Relaxed structures from a DFT study of CH2CHCHC adsorbed on Si-terminated TiSi(210) (axes b < c < a)

They can include metastable forms and reference structures, such as a clean host or a free molecule. Learned potentials proposed many of the starting structures, and made any amorphous part.

A slab (C4H4Si32Ti32), relaxed in rev-vdW-DF2 with the first 36 atoms held:
72
Lattice="10.9641 0 0 -4.5495 8.8918 0 0 0 25" pbc="T T F"
Si -0.157 1.901 6
Si 4.657 3.206 6
Si -2.432 6.347 6
Si 2.382 7.652 6
Ti 2.087 3.151 6.142
Ti 6.984 4.295 6.142
Ti -0.188 7.597 6.142
Ti 4.709 8.741 6.142
Ti 1.447 0.019 6.636
Ti 6.344 1.162 6.636
Ti -0.828 4.465 6.636
Ti 4.069 5.608 6.636
Si 3.774 1.107 6.778
Si 8.588 2.413 6.778
Si 1.499 5.553 6.778
Si 6.313 6.859 6.778
Si 8.401 0.67 8.426
Si 2.251 1.975 8.426
Si 6.126 5.116 8.426
Si -0.024 6.421 8.426
Ti -0.319 1.92 8.568
Ti 4.578 3.064 8.568
Ti -2.594 6.366 8.568
Ti 2.303 7.51 8.568
Ti 7.73 3.234 9.062
Ti 1.663 4.377 9.062
Ti 5.455 7.68 9.062
Ti -0.612 8.823 9.062
Si 6.182 1.181 9.204
Si -0.907 4.322 9.204
Si 3.907 5.627 9.204
Si -3.182 8.768 9.204
Si -0.155 0.744 10.852
Si 3.72 3.885 10.852
Si -2.43 5.19 10.852
Si 1.445 8.331 10.852
Ti 8.231 0.696 11.011
Ti 2.164 1.835 11.035
Ti 5.969 5.117 11.043
Ti -0.099 6.275 11.026
Ti 5.324 2.01 11.488
Ti -0.744 3.145 11.51
Ti 3.046 6.447 11.51
Ti -3.014 7.594 11.507
Si 5.369 7.562 11.597
Si -0.75 8.806 11.608
Si 7.64 3.107 11.704
Si 1.508 4.367 11.657
Ti -0.175 0.641 13.341
Ti 3.591 3.897 13.334
Ti -2.484 5.084 13.359
Si -0.998 7.18 13.437
Ti 1.342 8.345 13.412
Si 3.972 8.359 13.373
Si 1.295 2.75 13.535
Si 6.189 3.907 13.542
Ti 2.902 0.832 13.734
Ti 5.659 6.359 13.754
Ti 0.718 5.357 13.916
Ti 7.803 1.819 14.037
Si 5.144 1.866 14.098
Si -0.949 3.183 14.199
Si 3.13 6.244 14.223
Si -3.189 7.643 14.204
C 1.531 6.872 15.063
C 1.544 8.108 15.759
C 7.276 0.034 15.935
H 3.668 8.365 15.876
C 7.397 1.378 16.322
H 0.63 8.441 16.27
H 6.52 1.942 16.648
H 8.35 1.691 16.757

A slab (C4H4Si32Ti32), relaxed in rev-vdW-DF2 with the first 36 atoms held:
72
Lattice="10.9641 0 0 -4.5495 8.8918 0 0 0 25" pbc="T T F"
Si -0.157 1.901 6
Si 4.657 3.206 6
Si -2.432 6.347 6
Si 2.382 7.652 6
Ti 2.087 3.151 6.142
Ti 6.984 4.295 6.142
Ti -0.188 7.597 6.142
Ti 4.709 8.741 6.142
Ti 1.447 0.019 6.636
Ti 6.344 1.162 6.636
Ti -0.828 4.465 6.636
Ti 4.069 5.608 6.636
Si 3.774 1.107 6.778
Si 8.588 2.413 6.778
Si 1.499 5.553 6.778
Si 6.313 6.859 6.778
Si 8.401 0.67 8.426
Si 2.251 1.975 8.426
Si 6.126 5.116 8.426
Si -0.024 6.421 8.426
Ti -0.319 1.92 8.568
Ti 4.578 3.064 8.568
Ti -2.594 6.366 8.568
Ti 2.303 7.51 8.568
Ti 7.73 3.234 9.062
Ti 1.663 4.377 9.062
Ti 5.455 7.68 9.062
Ti -0.612 8.823 9.062
Si 6.182 1.181 9.204
Si -0.907 4.322 9.204
Si 3.907 5.627 9.204
Si -3.182 8.768 9.204
Si -0.155 0.744 10.852
Si 3.72 3.885 10.852
Si -2.43 5.19 10.852
Si 1.445 8.331 10.852
Ti 8.231 0.705 11.013
Ti 2.173 1.817 11.039
Ti 5.952 5.152 11.031
Ti -0.092 6.259 11.016
Ti 5.319 2 11.503
Ti -0.75 3.131 11.5
Ti 3.04 6.44 11.494
Ti -3.019 7.578 11.503
Si 7.613 3.146 11.608
Si 1.513 4.335 11.619
Si -0.758 8.793 11.61
Si 5.355 7.567 11.657
Ti 1.313 8.395 13.348
Ti -0.263 0.583 13.421
Ti 3.568 3.934 13.363
Si 6.15 3.928 13.441
Ti -2.483 5.083 13.422
Si -0.887 7.163 13.431
Si 3.826 8.385 13.401
Si 1.291 2.702 13.509
Ti 7.847 1.919 13.741
Ti 2.981 0.845 13.766
Ti 0.675 5.243 13.772
Ti 5.574 6.465 13.942
Si 5.248 1.867 14.194
Si -0.943 3.162 14.193
Si 2.92 6.309 14.178
Si -3.059 7.7 14.184
C 7.505 6.066 14.986
C 5.483 8.146 15.768
H 6.396 8.763 15.856
C 6.501 5.844 15.959
H 4.58 8.699 16.035
C 5.51 6.803 16.266
H 6.367 4.836 16.369
H 4.653 6.466 16.855

A slab (C4H4Si32Ti32), relaxed in rev-vdW-DF2 with the first 36 atoms held:
72
Lattice="10.9641 0 0 -4.5495 8.8918 0 0 0 25" pbc="T T F"
Si -0.157 1.901 6
Si 4.657 3.206 6
Si -2.432 6.347 6
Si 2.382 7.652 6
Ti 2.087 3.151 6.142
Ti 6.984 4.295 6.142
Ti -0.188 7.597 6.142
Ti 4.709 8.741 6.142
Ti 1.447 0.019 6.636
Ti 6.344 1.162 6.636
Ti -0.828 4.465 6.636
Ti 4.069 5.608 6.636
Si 3.774 1.107 6.778
Si 8.588 2.413 6.778
Si 1.499 5.553 6.778
Si 6.313 6.859 6.778
Si 8.401 0.67 8.426
Si 2.251 1.975 8.426
Si 6.126 5.116 8.426
Si -0.024 6.421 8.426
Ti -0.319 1.92 8.568
Ti 4.578 3.064 8.568
Ti -2.594 6.366 8.568
Ti 2.303 7.51 8.568
Ti 7.73 3.234 9.062
Ti 1.663 4.377 9.062
Ti 5.455 7.68 9.062
Ti -0.612 8.823 9.062
Si 6.182 1.181 9.204
Si -0.907 4.322 9.204
Si 3.907 5.627 9.204
Si -3.182 8.768 9.204
Si -0.155 0.744 10.852
Si 3.72 3.885 10.852
Si -2.43 5.19 10.852
Si 1.445 8.331 10.852
Ti 8.235 0.687 11.046
Ti 2.164 1.83 11.032
Ti 5.96 5.151 11.029
Ti -0.108 6.266 11.016
Ti 5.326 1.997 11.508
Ti -0.739 3.155 11.546
Ti 3.038 6.444 11.511
Ti -3.03 7.587 11.509
Si 7.631 3.131 11.608
Si 1.516 4.364 11.644
Si 5.342 7.567 11.647
Si -0.763 8.819 11.591
Ti -0.214 0.589 13.344
Ti 1.325 8.379 13.349
Si 1.338 2.677 13.43
Ti 3.588 3.903 13.358
Si 6.15 3.882 13.414
Ti -2.481 5.091 13.413
Si -0.947 7.233 13.361
Si 3.899 8.349 13.545
Ti 2.984 0.832 13.775
Ti 7.837 1.887 13.75
Ti 0.572 5.226 13.842
Ti 5.638 6.347 13.884
Si 5.253 1.841 14.206
Si -0.91 3.022 14.243
Si 2.914 6.258 14.187
Si -3.142 7.728 14.251
C 7.319 6.055 15.029
C -1.29 5.364 15.56
C 8.244 5.184 15.656
C -0.381 4.189 15.783
H -0.911 6.364 15.829
H 0.704 4.477 15.868
H 7.87 4.291 16.179
H -0.537 3.609 16.708

A slab (C4H4Si32Ti32), relaxed in rev-vdW-DF2 with the first 36 atoms held:
72
Lattice="10.9641 0 0 -4.5495 8.8918 0 0 0 25" pbc="T T F"
Si -0.157 1.901 6
Si 4.657 3.206 6
Si -2.432 6.347 6
Si 2.382 7.652 6
Ti 2.087 3.151 6.142
Ti 6.984 4.295 6.142
Ti -0.188 7.597 6.142
Ti 4.709 8.741 6.142
Ti 1.447 0.019 6.636
Ti 6.344 1.162 6.636
Ti -0.828 4.465 6.636
Ti 4.069 5.608 6.636
Si 3.774 1.107 6.778
Si 8.588 2.413 6.778
Si 1.499 5.553 6.778
Si 6.313 6.859 6.778
Si 8.401 0.67 8.426
Si 2.251 1.975 8.426
Si 6.126 5.116 8.426
Si -0.024 6.421 8.426
Ti -0.319 1.92 8.568
Ti 4.578 3.064 8.568
Ti -2.594 6.366 8.568
Ti 2.303 7.51 8.568
Ti 7.73 3.234 9.062
Ti 1.663 4.377 9.062
Ti 5.455 7.68 9.062
Ti -0.612 8.823 9.062
Si 6.182 1.181 9.204
Si -0.907 4.322 9.204
Si 3.907 5.627 9.204
Si -3.182 8.768 9.204
Si -0.155 0.744 10.852
Si 3.72 3.885 10.852
Si -2.43 5.19 10.852
Si 1.445 8.331 10.852
Ti 8.222 0.685 11.024
Ti 2.169 1.824 11.026
Ti 5.957 5.137 11.03
Ti -0.094 6.273 11.035
Ti 5.333 2.014 11.485
Ti -0.731 3.141 11.506
Ti 3.045 6.442 11.491
Ti -3.023 7.594 11.503
Si 7.649 3.12 11.636
Si 1.522 4.344 11.62
Si 5.348 7.574 11.61
Si -0.764 8.817 11.663
Ti 3.586 3.981 13.341
Ti -2.463 5.066 13.349
Ti -0.187 0.604 13.353
Si 3.92 8.347 13.45
Si 1.332 2.709 13.518
Si 6.207 3.988 13.453
Si -0.988 7.135 13.462
Ti 1.276 8.405 13.451
Ti 0.663 5.253 13.759
Ti 5.567 6.359 13.77
Ti 7.803 1.881 13.874
Ti 2.942 0.772 13.968
Si 5.152 2.006 14.086
Si -0.915 3.157 14.188
Si 2.948 6.3 14.173
Si -3.22 7.566 14.177
C 6.444 1.007 15.088
C 1.334 8.831 15.822
C -0.047 8.601 16.123
C 3.431 0.626 16.213
H 2.023 8.097 16.261
H 3.657 1.679 16.405
H -0.272 7.571 16.427
H 2.524 0.257 16.697

A slab (C4H4Si32Ti32), relaxed in rev-vdW-DF2 with the first 36 atoms held:
72
Lattice="10.9641 0 0 -4.5495 8.8918 0 0 0 25" pbc="T T F"
Si -0.157 1.901 6
Si 4.657 3.206 6
Si -2.432 6.347 6
Si 2.382 7.652 6
Ti 2.087 3.151 6.142
Ti 6.984 4.295 6.142
Ti -0.188 7.597 6.142
Ti 4.709 8.741 6.142
Ti 1.447 0.019 6.636
Ti 6.344 1.162 6.636
Ti -0.828 4.465 6.636
Ti 4.069 5.608 6.636
Si 3.774 1.107 6.778
Si 8.588 2.413 6.778
Si 1.499 5.553 6.778
Si 6.313 6.859 6.778
Si 8.401 0.67 8.426
Si 2.251 1.975 8.426
Si 6.126 5.116 8.426
Si -0.024 6.421 8.426
Ti -0.319 1.92 8.568
Ti 4.578 3.064 8.568
Ti -2.594 6.366 8.568
Ti 2.303 7.51 8.568
Ti 7.73 3.234 9.062
Ti 1.663 4.377 9.062
Ti 5.455 7.68 9.062
Ti -0.612 8.823 9.062
Si 6.182 1.181 9.204
Si -0.907 4.322 9.204
Si 3.907 5.627 9.204
Si -3.182 8.768 9.204
Si -0.155 0.744 10.852
Si 3.72 3.885 10.852
Si -2.43 5.19 10.852
Si 1.445 8.331 10.852
Ti 8.22 0.687 11.027
Ti 2.165 1.827 11.022
Ti 5.95 5.15 11.015
Ti -0.094 6.264 11.032
Ti -0.759 3.133 11.506
Ti 3.041 6.428 11.489
Ti -3.024 7.596 11.511
Ti 5.327 2.001 11.564
Si 7.626 3.127 11.619
Si 1.509 4.331 11.617
Si 5.339 7.574 11.605
Si -0.754 8.803 11.627
Ti 3.569 3.917 13.344
Ti -0.225 0.61 13.354
Si 6.178 4.003 13.377
Ti -2.491 5.085 13.357
Si 1.273 2.725 13.525
Si -1.005 7.134 13.456
Si 3.922 8.326 13.457
Ti 1.295 8.383 13.463
Ti 0.635 5.252 13.744
Ti 2.928 0.789 13.817
Ti 7.756 1.859 13.792
Ti 5.561 6.362 13.766
Si -0.984 3.152 14.177
Si 2.956 6.246 14.154
Si -3.24 7.602 14.187
Si 5.133 2.004 14.252
C 4.376 0.186 14.995
C 6.489 1.839 15.73
H 7.437 2.45 15.722
C 0.896 8.518 15.718
C 6.673 0.354 15.773
H 0.801 7.564 16.247
H 2.969 8.807 16.312
H 5.98 2.258 16.616
